Relaxed surfaces of Mn2Cu2Sn3 (Pnma)

Miller indices refer to the conventional cell with roughly a = 7.4 Å, b = 5.4 Å, c = 12.7 Å. A slab's termination, or an adsorbate's site, needn't be the most stable one. Unless it was free, the lattice is the bulk crystal's, which may come from another functional.

A (001) slab (8 Cu, 8 Mn and 12 Sn atoms, net moment 12.9 μB), relaxed in r2SCAN:
28
Lattice="5.3026 0 0 0 7.4479 0 0 0 25.1379" pbc="T T F"
Mn 1.326 4.827 7.12
Sn 3.977 5.003 7.072
Sn 1.326 2.055 7.43
Cu 0.072 7.169 7.533
Cu 2.579 7.169 7.533
Sn 3.977 1.248 9.102
Mn 2.665 3.757 9.261
Mn 5.289 3.757 9.261
Sn 1.326 6.204 9.727
Sn 3.977 5.302 11.184
Sn 1.326 2.62 11.48
Mn 3.977 2.583 11.492
Cu 2.677 0.219 11.584
Cu 5.277 0.219 11.584
Cu 2.677 3.943 13.554
Cu 5.277 3.943 13.554
Mn 3.977 6.307 13.646
Sn 1.326 6.344 13.658
Sn 3.977 1.578 13.954
Sn 1.326 2.48 15.411
Mn 2.665 0.033 15.877
Mn 5.289 0.033 15.877
Sn 3.977 4.972 16.036
Cu 0.072 3.445 17.605
Cu 2.579 3.445 17.605
Sn 1.326 5.779 17.708
Mn 1.326 1.103 18.018
Sn 3.977 1.279 18.066

A (001) slab (8 Cu, 8 Mn and 12 Sn atoms, net moment 14 μB), relaxed in r2SCAN:
28
Lattice="5.3026 0 0 0 7.4479 0 0 0 25.0953" pbc="T T F"
Sn 1.326 6.206 7.107
Mn 3.977 6.288 7.078
Sn 3.977 1.637 7.391
Cu 2.729 3.995 7.53
Cu 5.225 3.995 7.53
Sn 1.326 2.439 9.052
Mn 2.664 7.429 9.278
Mn 5.29 7.429 9.278
Sn 3.977 4.973 9.722
Sn 1.326 5.874 11.166
Sn 3.977 1.128 11.478
Mn 1.326 1.156 11.453
Cu 0.022 3.514 11.589
Cu 2.629 3.514 11.589
Cu 0.022 7.238 13.506
Cu 2.629 7.238 13.506
Mn 1.326 4.88 13.642
Sn 3.977 4.852 13.618
Sn 1.326 2.15 13.929
Sn 3.977 1.249 15.373
Mn 2.664 3.705 15.817
Mn 5.29 3.705 15.817
Sn 1.326 6.163 16.043
Cu 2.729 0.271 17.565
Cu 5.225 0.271 17.565
Sn 3.977 5.361 17.705
Sn 1.326 2.482 17.988
Mn 3.977 2.564 18.018

A (101) slab (16 Cu, 16 Mn and 24 Sn atoms, net moment 27.3 μB), relaxed in r2SCAN:
56
Lattice="5.3026 0 0 0 14.8528 0 0 0 25.3698" pbc="T T F"
Sn 1.326 4.525 7.029
Sn 3.977 2.624 7.151
Mn 3.977 12.423 7.217
Sn 3.977 9.475 7.287
Sn 1.326 12.648 7.348
Cu 2.66 7.073 7.369
Cu 5.294 7.073 7.369
Cu 2.731 14.824 7.76
Cu 5.223 14.824 7.76
Sn 1.326 8.798 8.854
Mn 2.669 11.116 9.339
Mn 5.285 11.116 9.339
Mn 1.326 6.12 9.404
Mn 0.002 3.711 9.46
Mn 2.649 3.711 9.46
Sn 3.977 6.124 9.469
Sn 1.326 1.265 9.649
Mn 3.977 1.258 9.619
Sn 3.977 13.442 9.963
Cu 0.015 7.37 11.427
Cu 2.636 7.37 11.427
Mn 1.326 9.825 11.46
Sn 3.977 9.813 11.481
Sn 1.326 12.59 11.551
Cu 2.667 0.127 11.822
Cu 5.287 0.127 11.822
Sn 3.977 2.911 11.77
Sn 1.326 4.767 11.804
Cu 0.009 11.018 13.55
Cu 2.642 11.018 13.55
Sn 3.977 6.328 13.578
Sn 1.326 8.188 13.586
Sn 3.977 13.41 13.818
Sn 1.326 1.328 13.944
Mn 3.977 1.311 13.926
Cu 2.672 3.764 13.948
Cu 5.282 3.764 13.948
Sn 1.326 12.509 15.414
Mn 1.326 9.842 15.729
Sn 3.977 9.89 15.705
Sn 1.326 5.041 15.924
Mn 2.663 7.459 15.906
Mn 5.291 7.459 15.906
Mn 3.977 4.968 15.973
Mn 2.668 14.825 16.057
Mn 5.286 14.825 16.057
Sn 3.977 2.294 16.578
Cu 0.094 11.113 17.616
Cu 2.557 11.113 17.616
Cu 0.032 4.031 18.01
Cu 2.62 4.031 18.01
Sn 3.977 13.254 18.011
Sn 1.326 1.629 18.102
Mn 1.326 13.586 18.142
Sn 1.326 8.521 18.235
Sn 3.977 6.577 18.27

A (100) slab (16 Cu, 16 Mn and 24 Sn atoms, net moment 27 μB), relaxed in r2SCAN:
56
Lattice="5.3026 0 0 0 12.8505 0 0 0 30.5822" pbc="T T F"
Sn 3.977 12.202 7.36
Sn 1.326 10.75 8.127
Mn 3.977 2.164 8.464
Sn 1.326 2.253 8.619
Cu 2.683 8.806 9.633
Cu 5.271 8.806 9.633
Mn 0.013 12.826 9.738
Mn 2.638 12.826 9.738
Cu 2.712 3.985 10.042
Cu 5.242 3.985 10.042
Sn 3.977 6.602 10.634
Mn 1.326 10.699 10.933
Sn 3.977 10.728 10.97
Sn 3.977 1.78 11.346
Sn 1.326 8.084 11.728
Sn 1.326 0.26 12.335
Sn 1.326 4.258 12.346
Mn 3.977 4.312 12.261
Cu 0.012 10.778 13.305
Cu 2.64 10.778 13.305
Mn 2.677 6.457 13.376
Mn 5.277 6.457 13.376
Cu 2.667 2.235 13.705
Cu 5.287 2.235 13.705
Mn 1.326 8.642 14.484
Sn 3.977 8.673 14.489
Sn 3.977 12.743 14.647
Sn 3.977 4.632 14.967
Sn 1.326 11.083 15.601
Sn 1.326 6.288 15.931
Sn 1.326 2.246 16.126
Mn 3.977 2.223 16.145
Cu 0.015 8.665 16.89
Cu 2.636 8.665 16.89
Mn 2.655 0.013 17.219
Mn 5.299 0.013 17.219
Cu 2.665 4.366 17.283
Cu 5.289 4.366 17.283
Sn 3.977 6.692 18.262
Sn 3.977 10.651 18.263
Mn 1.326 10.774 18.311
Sn 3.977 1.596 18.924
Sn 1.326 8.238 19.233
Mn 3.977 4.254 19.589
Sn 1.326 4.373 19.661
Sn 1.326 0.209 19.967
Cu 0.078 10.44 20.547
Cu 2.574 10.44 20.547
Mn 2.68 6.474 20.872
Mn 5.274 6.474 20.872
Cu 0.038 2.426 20.979
Cu 2.613 2.426 20.979
Sn 3.977 8.743 21.956
Mn 1.326 8.548 22.123
Sn 3.977 4.401 22.391
Sn 1.326 5.794 23.264

A (102) slab (24 Cu, 24 Mn and 36 Sn atoms, net moment 42.3 μB), relaxed in r2SCAN with the first 42 atoms held:
84
Lattice="5.3026 0 0 0 19.6728 0 0 0 30.3677" pbc="T T F"
Cu 0.01 5.457 11.741
Cu 2.641 5.457 11.741
Sn 3.977 11.953 12.005
Sn 1.326 18.788 12.045
Mn 3.977 18.767 12
Cu 0.01 9.629 12.607
Cu 2.641 9.629 12.607
Sn 1.326 3.18 12.926
Sn 3.977 16.412 13.212
Sn 3.977 1.411 13.498
Mn 2.667 14.027 13.543
Mn 5.287 14.027 13.543
Sn 1.326 6.973 13.559
Sn 1.326 11.649 13.839
Sn 3.977 5.203 14.129
Cu 2.666 18.438 14.458
Cu 5.288 18.438 14.458
Sn 3.977 9.307 15.012
Sn 1.326 16.106 15.045
Mn 1.326 9.287 15.061
Cu 2.666 2.941 15.318
Cu 5.288 2.941 15.318
Sn 3.977 13.429 15.935
Mn 1.326 13.474 15.908
Sn 1.326 0.606 16.019
Mn 3.977 0.558 16.005
Mn 2.667 7.028 15.955
Mn 5.287 7.028 15.955
Cu 0.01 11.097 16.606
Cu 2.641 11.097 16.606
Mn 3.977 4.734 16.865
Sn 1.326 4.755 16.91
Sn 3.977 17.593 16.87
Cu 0.01 15.268 17.472
Cu 2.641 15.268 17.472
Sn 1.326 8.819 17.791
Sn 3.977 2.379 18.077
Sn 3.977 7.051 18.363
Sn 1.326 12.612 18.424
Mn 2.667 19.667 18.408
Mn 5.287 19.667 18.408
Sn 1.326 17.288 18.704
Sn 3.977 6.012 7.251
Cu 0.002 3.792 8.015
Cu 2.649 3.792 8.015
Sn 3.977 10.805 8.293
Sn 1.326 1.315 8.517
Mn 2.695 8.298 8.501
Mn 5.259 8.298 8.501
Sn 1.326 5.956 8.867
Sn 3.977 19.252 9.229
Cu 2.676 12.587 9.795
Cu 5.278 12.587 9.795
Sn 1.326 10.34 9.945
Mn 1.326 3.611 10.229
Sn 3.977 3.645 10.31
Cu 2.705 16.917 10.723
Cu 5.249 16.917 10.723
Sn 1.326 14.642 10.888
Mn 1.326 7.81 10.99
Sn 3.977 7.815 11.028
Mn 3.977 14.596 10.968
Mn 0.001 1.366 11.067
Mn 2.65 1.366 11.067
Sn 3.977 10.844 19.025
Cu 2.661 4.519 19.253
Cu 5.293 4.519 19.253
Sn 1.326 2.145 19.799
Mn 1.326 14.869 19.881
Sn 3.977 14.884 19.857
Cu 2.683 8.581 20.151
Cu 5.271 8.581 20.151
Mn 2.652 12.642 20.84
Mn 5.302 12.642 20.84
Sn 3.977 18.903 20.801
Sn 1.326 6.258 20.884
Mn 1.326 19.204 20.856
Mn 3.977 6.223 20.968
Cu 0.083 16.737 21.187
Cu 2.568 16.737 21.187
Sn 1.326 10.308 21.745
Mn 3.977 10.32 21.836
Sn 1.326 14.553 22.634
Sn 3.977 12.969 23.26
